Relaxed structures from a DFT study of Sb on B's site at the coherent twin boundary on (111) in BN (F-43m)

They can include metastable forms and reference structures, such as a clean host or a free molecule. Learned potentials proposed many of the starting structures, and made any amorphous part.

A guest at one site (B191N192Sb), relaxed in r2SCAN:
384
Lattice="7.6573 -4.4209 0 0 8.8419 0 0 0 33.382" pbc="T T T"
N 7.65 -4.417 1.527
N 3.822 -2.207 1.526
N 6.374 -2.207 1.526
N 2.546 0.004 1.527
N 5.098 0.003 1.526
N 7.65 0.004 1.526
N 1.269 2.214 1.527
N 3.821 2.214 1.526
N 6.374 2.214 1.526
N 2.545 4.425 1.526
N 5.098 4.425 1.526
N 1.269 6.635 1.526
B 5.098 -2.943 2.044
B 7.65 -2.943 2.045
B 1.269 -0.733 2.045
B 3.821 -0.733 2.045
B 6.374 -0.733 2.044
B 2.545 1.477 2.045
B 5.097 1.478 2.044
B 7.65 1.478 2.044
B 1.269 3.688 2.045
B 3.821 3.688 2.044
B 6.374 3.688 2.045
B 2.545 5.899 2.044
N 5.096 -2.942 3.603
N 7.648 -2.943 3.604
N 1.267 -0.732 3.604
N 3.82 -0.732 3.604
N 6.372 -0.733 3.603
N 2.543 1.478 3.604
N 5.095 1.479 3.602
N 7.648 1.479 3.602
N 1.267 3.689 3.604
N 3.819 3.689 3.602
N 6.372 3.689 3.604
N 2.543 5.9 3.602
B 6.372 -3.679 4.122
B 2.543 -1.468 4.122
B 5.096 -1.469 4.122
B 7.647 -1.469 4.122
B 1.267 0.742 4.123
B 3.819 0.742 4.122
B 6.37 0.742 4.119
B 2.543 2.953 4.122
B 5.094 2.953 4.12
B 7.647 2.953 4.122
B 1.266 5.164 4.12
B 3.819 5.164 4.119
N 6.369 -3.677 5.682
N 2.541 -1.468 5.682
N 5.094 -1.468 5.682
N 7.645 -1.467 5.682
N 1.265 0.743 5.683
N 3.818 0.743 5.682
N 6.367 0.742 5.675
N 2.541 2.954 5.681
N 5.092 2.954 5.678
N 7.645 2.953 5.681
N 1.264 5.165 5.678
N 3.817 5.167 5.675
B 7.645 -4.414 6.201
B 3.818 -2.204 6.199
B 6.37 -2.204 6.203
B 2.541 0.006 6.2
B 5.094 0.005 6.199
B 7.641 0.009 6.194
B 1.264 2.217 6.201
B 3.817 2.218 6.198
B 6.367 2.213 6.194
B 2.543 4.431 6.194
B 5.089 4.43 6.194
B 1.264 6.637 6.198
N 7.638 0.015 7.748
N 6.362 2.21 7.748
N 2.543 4.437 7.748
N 5.082 4.43 7.748
N 3.819 -2.203 7.76
N 6.369 -2.204 7.766
N 2.542 0.006 7.76
N 5.093 0.004 7.76
N 1.264 2.222 7.76
N 3.816 2.218 7.759
N 7.641 4.425 7.76
N 1.263 6.638 7.759
B 7.644 -2.94 8.289
B 3.823 -0.734 8.282
B 6.37 -0.729 8.288
B 2.544 1.481 8.279
B 5.089 1.474 8.283
B 7.64 1.485 8.281
B 1.261 3.72 8.259
B 3.81 3.693 8.281
B 6.342 3.679 8.259
B 2.543 5.908 8.283
B 5.092 5.9 8.288
B 1.265 8.108 8.279
N 6.317 3.662 9.798
N 1.263 3.75 9.798
N 7.648 -2.942 9.874
N 3.828 -0.737 9.855
N 6.372 -0.727 9.867
N 2.55 1.485 9.852
N 5.085 1.467 9.862
N 7.637 1.489 9.862
N 3.805 3.694 9.862
N 2.548 5.914 9.862
N 5.092 5.897 9.867
N 1.265 8.101 9.852
B 1.298 2.306 10.309
B 7.585 4.354 10.309
B 3.825 -2.205 10.397
B 6.368 -2.203 10.395
B 2.56 -0.005 10.366
B 5.098 -0.001 10.397
B 7.642 0.026 10.384
B 3.82 2.217 10.39
B 6.346 2.198 10.382
B 5.074 4.421 10.384
B 2.545 4.457 10.382
B 1.266 6.635 10.39
N 1.378 2.568 11.767
N 7.398 4.154 11.767
N 2.66 -0.063 11.927
N 3.838 -2.21 11.975
N 6.362 -2.2 11.952
N 5.109 -0.009 11.975
N 7.636 0.044 11.967
N 6.326 2.149 11.969
N 3.828 2.217 11.965
N 5.056 4.417 11.967
N 2.577 4.499 11.969
N 1.27 6.628 11.965
B 5.102 -1.472 12.497
B 7.646 -1.421 12.486
B 3.863 0.736 12.505
B 6.361 0.725 12.499
B 5.09 2.938 12.499
B 7.593 2.85 12.454
B 2.604 3.051 12.454
B 6.329 5.141 12.486
B 1.277 5.175 12.499
B 3.829 5.181 12.499
B 2.57 7.338 12.505
Sb 1.044 0.87 12.615
N 5.117 -1.481 14.078
N 3.852 0.73 14.091
N 6.387 0.736 14.079
N 2.551 2.938 14.072
N 5.107 2.939 14.074
N 0.009 2.969 14.097
N 6.367 5.138 14.097
N 1.284 5.16 14.074
N 3.832 5.152 14.079
N 0.008 7.373 14.072
N 2.57 7.351 14.091
N 1.399 0.665 14.505
B 3.848 -0.748 14.611
B 6.391 -0.732 14.614
B 5.123 1.47 14.607
B 1.282 3.687 14.608
B 3.836 3.678 14.602
B 6.381 3.678 14.608
B 0.009 5.891 14.602
B 2.564 5.88 14.607
B 5.105 5.883 14.614
B 7.653 -2.945 14.672
B 2.624 1.464 14.727
B 1.32 8.047 14.727
N 5.112 -2.951 16.181
N 7.65 -2.943 16.229
N 3.84 -0.744 16.181
N 6.387 -0.742 16.181
N 5.123 1.471 16.181
N 1.29 3.678 16.179
N 3.845 3.68 16.177
N 6.393 3.675 16.179
N 0.011 5.882 16.177
N 2.564 5.88 16.181
N 2.609 1.493 16.259
N 1.287 8.046 16.259
B 6.383 -2.212 16.721
B 2.574 -0.013 16.739
B 5.117 -0.004 16.702
B 1.293 2.213 16.729
B 3.862 2.218 16.737
B 6.397 2.202 16.7
B 0.009 4.411 16.698
B 2.567 4.411 16.7
B 5.117 4.417 16.698
B 1.286 6.598 16.737
B 3.838 6.622 16.702
B 0.006 8.825 16.729
N 6.384 -2.213 18.278
N 2.569 -0.01 18.286
N 5.115 -0.005 18.267
N 1.288 2.207 18.281
N 3.855 2.212 18.288
N 6.396 2.203 18.267
N 0.01 4.412 18.266
N 2.565 4.411 18.267
N 5.117 4.416 18.266
N 1.288 6.607 18.288
N 3.838 6.624 18.267
N 0.008 8.832 18.281
B 6.389 -3.689 18.793
B 5.112 -1.478 18.791
B 1.287 0.73 18.796
B 3.845 0.733 18.797
B 6.393 0.73 18.786
B 0.008 2.942 18.793
B 2.568 2.943 18.796
B 5.123 2.944 18.795
B 1.287 5.143 18.795
B 3.84 5.15 18.786
B 0.011 7.356 18.796
B 2.564 7.355 18.797
N 6.391 0.731 20.348
N 3.838 5.152 20.348
N 6.389 -3.689 20.352
N 5.112 -1.478 20.351
N 1.286 0.731 20.353
N 3.841 0.732 20.354
N 0.008 2.942 20.352
N 2.564 2.942 20.353
N 5.119 2.944 20.354
N 1.286 5.146 20.354
N 0.01 7.36 20.353
N 2.562 7.36 20.354
B 5.113 -2.952 20.868
B 3.838 -0.743 20.871
B 6.389 -0.742 20.868
B 0.008 1.469 20.87
B 2.563 1.468 20.871
B 5.116 1.469 20.87
B 1.285 3.677 20.872
B 3.84 3.679 20.87
B 6.391 3.679 20.872
B 0.009 5.887 20.87
B 2.562 5.886 20.87
B 1.285 8.098 20.871
N 5.112 -2.952 22.428
N 1.284 -0.742 22.429
N 3.836 -0.741 22.43
N 6.388 -0.741 22.428
N 0.007 1.469 22.429
N 2.56 1.469 22.429
N 5.113 1.469 22.429
N 1.284 3.678 22.43
N 3.837 3.68 22.429
N 6.389 3.68 22.43
N 0.007 5.889 22.429
N 2.56 5.889 22.429
B 3.835 -2.215 22.947
B 6.388 -2.215 22.946
B 0.007 -0.004 22.947
B 2.559 -0.004 22.947
B 5.112 -0.004 22.947
B 1.283 2.206 22.947
B 3.836 2.206 22.947
B 6.388 2.206 22.947
B 0.007 4.416 22.947
B 2.56 4.416 22.947
B 5.112 4.417 22.947
B 1.283 6.626 22.947
N 3.834 -2.214 24.505
N 6.386 -2.214 24.505
N 0.005 -0.003 24.505
N 2.558 -0.003 24.505
N 5.11 -0.003 24.505
N 1.281 2.207 24.505
N 3.834 2.207 24.505
N 6.386 2.207 24.505
N 0.005 4.417 24.505
N 2.558 4.417 24.505
N 5.11 4.418 24.505
N 1.281 6.628 24.505
B 6.386 -3.687 25.028
B 2.557 -1.477 25.028
B 5.109 -1.477 25.028
B 1.281 0.734 25.028
B 3.833 0.734 25.028
B 6.386 0.734 25.028
B 0.004 2.944 25.028
B 2.557 2.944 25.028
B 5.11 2.944 25.028
B 1.281 5.155 25.028
B 3.833 5.155 25.028
B 0.005 7.365 25.028
N 6.384 -3.686 26.599
N 2.555 -1.476 26.599
N 5.107 -1.476 26.599
N 1.279 0.735 26.599
N 3.831 0.735 26.599
N 6.384 0.735 26.599
N 0.003 2.945 26.599
N 2.555 2.945 26.599
N 5.107 2.945 26.599
N 1.279 5.156 26.599
N 3.831 5.156 26.599
N 0.003 7.366 26.599
B 3.831 -2.212 27.12
B 6.383 -2.212 27.12
B 0.002 -0.002 27.12
B 2.554 -0.002 27.12
B 5.107 -0.002 27.12
B 1.278 2.209 27.12
B 3.831 2.209 27.12
B 6.383 2.209 27.12
B 0.002 4.419 27.12
B 2.554 4.419 27.12
B 5.107 4.419 27.12
B 1.278 6.63 27.12
N 3.829 -2.211 28.678
N 6.381 -2.211 28.678
N 0 -0.001 28.678
N 2.553 -0.001 28.678
N 5.105 -0.001 28.678
N 1.276 2.21 28.678
N 3.829 2.21 28.678
N 6.381 2.21 28.678
N 0 4.42 28.678
N 2.553 4.42 28.678
N 5.105 4.42 28.678
N 1.276 6.631 28.678
B 5.104 -2.948 29.196
B 1.276 -0.737 29.196
B 3.828 -0.737 29.196
B 6.381 -0.737 29.196
B 0 1.473 29.196
B 2.552 1.473 29.196
B 5.104 1.473 29.196
B 1.276 3.684 29.196
B 3.828 3.684 29.196
B 6.381 3.684 29.196
B 0 5.894 29.196
B 2.552 5.894 29.196
N 5.103 -2.946 30.755
N 7.655 -2.946 30.755
N 1.274 -0.736 30.755
N 3.826 -0.736 30.755
N 6.379 -0.736 30.755
N 2.55 1.474 30.755
N 5.103 1.474 30.755
N 7.655 1.475 30.755
N 1.274 3.685 30.755
N 3.826 3.685 30.755
N 6.379 3.685 30.755
N 2.55 5.895 30.755
B 6.378 -3.683 31.273
B 2.55 -1.472 31.273
B 5.102 -1.472 31.273
B 7.655 -1.472 31.273
B 1.273 0.738 31.273
B 3.826 0.738 31.273
B 6.378 0.738 31.273
B 2.55 2.948 31.273
B 5.102 2.948 31.273
B 7.654 2.949 31.273
B 1.273 5.159 31.273
B 3.826 5.159 31.273
N 6.377 -3.682 32.831
N 2.548 -1.471 32.832
N 5.1 -1.471 32.831
N 7.653 -1.471 32.831
N 1.272 0.739 32.832
N 3.824 0.739 32.832
N 6.376 0.739 32.832
N 2.548 2.95 32.831
N 5.1 2.95 32.831
N 7.653 2.95 32.831
N 1.272 5.16 32.831
N 3.824 5.16 32.832
B 7.652 -4.418 33.35
B 3.824 -2.208 33.35
B 6.376 -2.208 33.349
B 2.547 0.003 33.35
B 5.1 0.002 33.35
B 7.652 0.003 33.35
B 1.271 2.213 33.35
B 3.823 2.213 33.349
B 6.376 2.213 33.35
B 2.547 4.424 33.35
B 5.1 4.423 33.35
B 1.271 6.634 33.349

A guest at one site (B191N192Sb), relaxed in r2SCAN:
384
Lattice="7.6573 -4.4209 0 0 8.8419 0 0 0 33.382" pbc="T T T"
N 2.449 -0.355 1.327
N 4.084 2.478 1.327
N 6.376 -2.202 1.538
N 5.123 -0.011 1.514
N 7.647 0 1.538
N 6.428 2.214 1.53
N 1.167 2.273 1.489
N 2.557 4.425 1.528
N 7.656 4.415 1.528
N 5.158 4.482 1.532
N 1.25 6.555 1.532
N 3.849 6.589 1.53
B 3.84 -0.788 2.049
B 5.154 1.489 2.049
B 3.891 3.781 2.015
B 1.223 8.002 2.015
B 5.124 -2.935 2.062
B 7.621 -2.947 2.067
B 6.383 -0.738 2.059
B 7.656 1.451 2.062
B 1.258 3.715 2.067
B 6.394 3.694 2.062
B 2.55 5.878 2.062
Sb 2.783 1.34 2.176
N 1.277 -0.727 3.635
N 6.368 -0.73 3.641
N 7.653 1.479 3.642
N 3.82 3.679 3.635
N 6.378 3.692 3.637
N 2.544 5.893 3.637
N 5.098 5.896 3.642
N 7.633 -2.94 3.654
N 3.818 -0.757 3.661
N 5.117 1.493 3.661
N 1.258 3.701 3.654
N 2.432 1.543 4.066
B 5.095 -1.478 4.177
B 7.638 -1.462 4.174
B 3.832 0.735 4.239
B 6.38 0.748 4.177
B 5.104 2.954 4.171
B 7.649 2.953 4.165
B 1.264 5.172 4.17
B 3.819 5.162 4.164
B 6.362 5.161 4.17
B 2.546 7.366 4.171
B 1.204 0.745 4.289
B 2.509 3.005 4.289
N 5.098 -1.469 5.744
N 7.645 -1.467 5.744
N 6.373 0.74 5.744
N 5.092 2.956 5.742
N 7.641 2.951 5.74
N 1.264 5.172 5.744
N 3.817 5.17 5.74
N 6.362 5.161 5.744
N 2.538 7.375 5.742
N 1.22 0.718 5.821
N 3.836 0.732 5.793
N 2.54 3.006 5.821
B 3.819 -2.201 6.261
B 6.368 -2.206 6.265
B 2.535 -0.003 6.292
B 5.103 0.001 6.284
B 7.647 0.009 6.265
B 1.254 2.223 6.301
B 3.822 2.227 6.292
B 6.368 2.214 6.261
B 5.089 4.429 6.263
B 7.623 4.414 6.299
B 2.541 4.454 6.299
B 1.261 6.641 6.263
N 3.818 -2.202 7.828
N 6.37 -2.206 7.83
N 2.54 0.003 7.843
N 5.101 0.002 7.84
N 7.648 0.007 7.83
N 1.259 2.22 7.847
N 3.82 2.22 7.843
N 6.368 2.215 7.828
N 2.54 4.445 7.849
N 5.09 4.428 7.83
N 7.631 4.419 7.849
N 1.262 6.641 7.83
B 5.093 -2.941 8.353
B 7.64 -2.943 8.364
B 3.82 -0.732 8.359
B 6.373 -0.732 8.358
B 2.541 1.48 8.363
B 5.097 1.478 8.359
B 7.645 1.481 8.353
B 1.264 3.697 8.364
B 3.817 3.696 8.362
B 6.363 3.687 8.362
B 2.541 5.909 8.362
B 1.259 8.109 8.362
N 5.094 -2.942 9.928
N 7.645 -2.943 9.933
N 3.82 -0.732 9.931
N 6.373 -0.733 9.93
N 2.542 1.479 9.932
N 5.096 1.478 9.931
N 7.647 1.48 9.928
N 1.266 3.692 9.933
N 3.818 3.692 9.932
N 6.367 3.687 9.933
N 2.542 5.905 9.933
N 1.264 8.11 9.932
B 3.82 -2.204 10.452
B 6.371 -2.206 10.452
B 2.543 0.005 10.452
B 5.097 0.005 10.451
B 7.648 0.006 10.452
B 1.266 2.216 10.453
B 3.82 2.216 10.452
B 6.371 2.215 10.452
B 2.543 4.429 10.453
B 5.094 4.427 10.452
B 7.645 4.425 10.453
B 1.266 6.637 10.452
N 3.821 -2.206 12.01
N 6.373 -2.206 12.01
N 2.545 0.004 12.009
N 5.097 0.004 12.009
N 7.649 0.005 12.01
N 1.268 2.215 12.01
N 3.821 2.215 12.009
N 6.373 2.214 12.01
N 2.544 4.426 12.01
N 5.097 4.426 12.01
N 7.649 4.425 12.01
N 1.268 6.636 12.01
B 6.373 -3.68 12.528
B 2.545 -1.47 12.528
B 5.098 -1.47 12.528
B 7.65 -1.469 12.528
B 1.269 0.741 12.528
B 3.822 0.741 12.528
B 6.374 0.741 12.528
B 2.545 2.952 12.528
B 5.098 2.951 12.528
B 7.65 2.951 12.528
B 1.269 5.162 12.528
B 3.821 5.162 12.528
N 6.375 -3.681 14.087
N 2.547 -1.471 14.086
N 5.099 -1.47 14.087
N 7.652 -1.471 14.086
N 1.271 0.74 14.086
N 3.823 0.74 14.086
N 6.375 0.74 14.087
N 2.547 2.95 14.086
N 5.099 2.95 14.087
N 7.652 2.95 14.087
N 1.27 5.161 14.087
N 3.823 5.161 14.087
B 5.1 -2.944 14.605
B 7.652 -2.945 14.605
B 1.271 -0.734 14.605
B 3.824 -0.734 14.605
B 6.376 -0.734 14.605
B 2.547 1.476 14.604
B 5.1 1.476 14.605
B 7.652 1.476 14.605
B 1.271 3.687 14.605
B 3.824 3.687 14.605
B 6.376 3.687 14.605
B 2.547 5.897 14.605
N 5.102 -2.946 16.163
N 7.654 -2.946 16.163
N 1.273 -0.735 16.163
N 3.825 -0.735 16.163
N 6.378 -0.735 16.163
N 2.549 1.475 16.163
N 5.102 1.475 16.163
N 7.654 1.475 16.163
N 1.273 3.686 16.163
N 3.825 3.686 16.163
N 6.378 3.686 16.163
N 2.549 5.896 16.163
B 7.655 -4.42 16.682
B 3.826 -2.209 16.682
B 6.378 -2.209 16.682
B 2.55 0.001 16.681
B 5.102 0.001 16.682
B 7.655 0.001 16.682
B 1.274 2.212 16.681
B 3.826 2.212 16.681
B 6.378 2.212 16.682
B 2.55 4.422 16.682
B 5.102 4.422 16.682
B 1.273 6.633 16.682
N 7.656 -4.421 18.24
N 3.828 -2.21 18.24
N 6.38 -2.21 18.24
N 2.552 0 18.24
N 5.104 0 18.24
N 7.656 0 18.24
N 1.275 2.211 18.24
N 3.828 2.211 18.24
N 6.38 2.211 18.24
N 2.551 4.421 18.24
N 5.104 4.421 18.24
N 1.275 6.632 18.24
B 6.381 -3.684 18.758
B 2.552 -1.474 18.758
B 5.105 -1.474 18.758
B 1.276 0.737 18.758
B 3.828 0.737 18.758
B 6.381 0.737 18.758
B 0 2.947 18.758
B 2.552 2.947 18.758
B 5.104 2.947 18.758
B 1.276 5.158 18.758
B 3.828 5.158 18.758
B 0 7.368 18.758
N 6.383 -3.685 20.317
N 2.554 -1.475 20.317
N 5.106 -1.475 20.317
N 1.278 0.736 20.317
N 3.83 0.736 20.317
N 6.383 0.736 20.317
N 0.001 2.946 20.317
N 2.554 2.946 20.317
N 5.106 2.946 20.317
N 1.278 5.157 20.317
N 3.83 5.157 20.317
N 0.001 7.367 20.317
B 5.107 -2.949 20.835
B 1.278 -0.738 20.835
B 3.831 -0.738 20.835
B 6.383 -0.738 20.835
B 0.002 1.472 20.835
B 2.554 1.472 20.835
B 5.107 1.472 20.835
B 1.278 3.683 20.835
B 3.831 3.683 20.835
B 6.383 3.683 20.835
B 0.002 5.893 20.835
B 2.554 5.893 20.835
N 5.109 -2.95 22.394
N 1.28 -0.739 22.394
N 3.833 -0.739 22.394
N 6.385 -0.739 22.394
N 0.004 1.471 22.394
N 2.556 1.471 22.394
N 5.109 1.471 22.394
N 1.28 3.682 22.394
N 3.832 3.682 22.394
N 6.385 3.682 22.394
N 0.004 5.892 22.394
N 2.556 5.892 22.394
B 3.833 -2.213 22.912
B 6.385 -2.213 22.912
B 0.004 -0.003 22.912
B 2.557 -0.003 22.912
B 5.109 -0.003 22.912
B 1.281 2.208 22.912
B 3.833 2.208 22.912
B 6.385 2.208 22.912
B 0.004 4.418 22.912
B 2.557 4.418 22.912
B 5.109 4.418 22.912
B 1.281 6.629 22.912
N 3.835 -2.214 24.47
N 6.387 -2.214 24.47
N 0.006 -0.004 24.47
N 2.559 -0.004 24.47
N 5.111 -0.004 24.47
N 1.282 2.207 24.47
N 3.835 2.207 24.47
N 6.387 2.207 24.47
N 0.006 4.417 24.47
N 2.559 4.417 24.47
N 5.111 4.417 24.47
N 1.282 6.628 24.47
B 6.388 -3.688 24.992
B 2.559 -1.478 24.993
B 5.112 -1.478 24.993
B 1.283 0.733 24.992
B 3.836 0.733 24.993
B 6.388 0.733 24.993
B 0.007 2.943 24.993
B 2.559 2.943 24.992
B 5.112 2.943 24.993
B 1.283 5.154 24.992
B 3.835 5.154 24.992
B 0.007 7.364 24.992
N 6.39 -3.689 26.563
N 2.561 -1.479 26.564
N 5.113 -1.479 26.564
N 1.286 0.732 26.563
N 3.838 0.731 26.564
N 6.39 0.732 26.564
N 0.009 2.942 26.565
N 2.561 2.941 26.563
N 5.114 2.942 26.564
N 1.284 5.152 26.563
N 3.837 5.152 26.563
N 0.009 7.363 26.563
B 3.838 -2.216 27.085
B 6.39 -2.215 27.085
B 0.011 -0.004 27.083
B 2.562 -0.005 27.085
B 5.114 -0.006 27.085
B 1.286 2.205 27.085
B 3.838 2.204 27.085
B 6.391 2.205 27.085
B 0.008 4.416 27.085
B 2.561 4.414 27.083
B 5.114 4.416 27.085
B 1.285 6.625 27.085
N 6.391 -2.216 28.644
N 0.014 -0.004 28.637
N 2.564 -0.006 28.644
N 5.116 -0.006 28.643
N 1.287 2.204 28.643
N 3.84 2.203 28.644
N 6.393 2.205 28.643
N 0.009 4.415 28.644
N 2.563 4.411 28.637
N 5.117 4.416 28.642
N 1.287 6.623 28.642
N 3.839 6.624 28.643
B 5.116 -2.954 29.163
B 1.288 -0.744 29.159
B 3.841 -0.744 29.163
B 6.39 -0.742 29.164
B 0.011 1.469 29.16
B 2.564 1.467 29.163
B 5.117 1.466 29.163
B 1.286 3.677 29.16
B 3.84 3.677 29.159
B 6.399 3.682 29.155
B 0.011 5.888 29.163
B 2.563 5.88 29.155
N 5.117 -2.954 30.726
N 3.842 -0.747 30.722
N 6.39 -0.742 30.726
N 0.011 1.47 30.719
N 2.564 1.467 30.725
N 5.12 1.467 30.722
N 1.285 3.676 30.719
N 3.845 3.677 30.716
N 6.408 3.686 30.707
N 0.012 5.887 30.726
N 2.564 5.871 30.707
N 1.29 8.095 30.716
B 6.398 -3.685 31.24
B 5.115 -1.481 31.248
B 1.284 0.73 31.236
B 3.841 0.729 31.247
B 6.392 0.732 31.248
B 0.005 2.944 31.239
B 2.562 2.944 31.236
B 5.143 2.952 31.216
B 1.285 5.144 31.24
B 3.843 5.144 31.24
B 2.567 7.333 31.216
B 0.018 7.363 31.24
N 5.167 2.968 32.744
N 2.565 7.304 32.744
N 6.4 -3.679 32.808
N 5.113 -1.483 32.815
N 1.277 0.725 32.797
N 3.838 0.731 32.818
N 6.393 0.734 32.815
N 0.001 2.947 32.801
N 2.563 2.952 32.797
N 1.281 5.139 32.808
N 3.846 5.142 32.809
N 0.022 7.361 32.81
B 6.387 -2.21 33.34
B 2.53 -0.094 33.251
B 5.118 -0.008 33.339
B 1.268 2.215 33.307
B 6.41 2.211 33.327
B 3.899 2.277 33.251
B 0.002 4.415 33.34
B 2.561 4.417 33.334
B 5.138 4.433 33.324
B 1.282 6.597 33.324
B 3.843 6.606 33.327
B 0.008 8.836 33.334
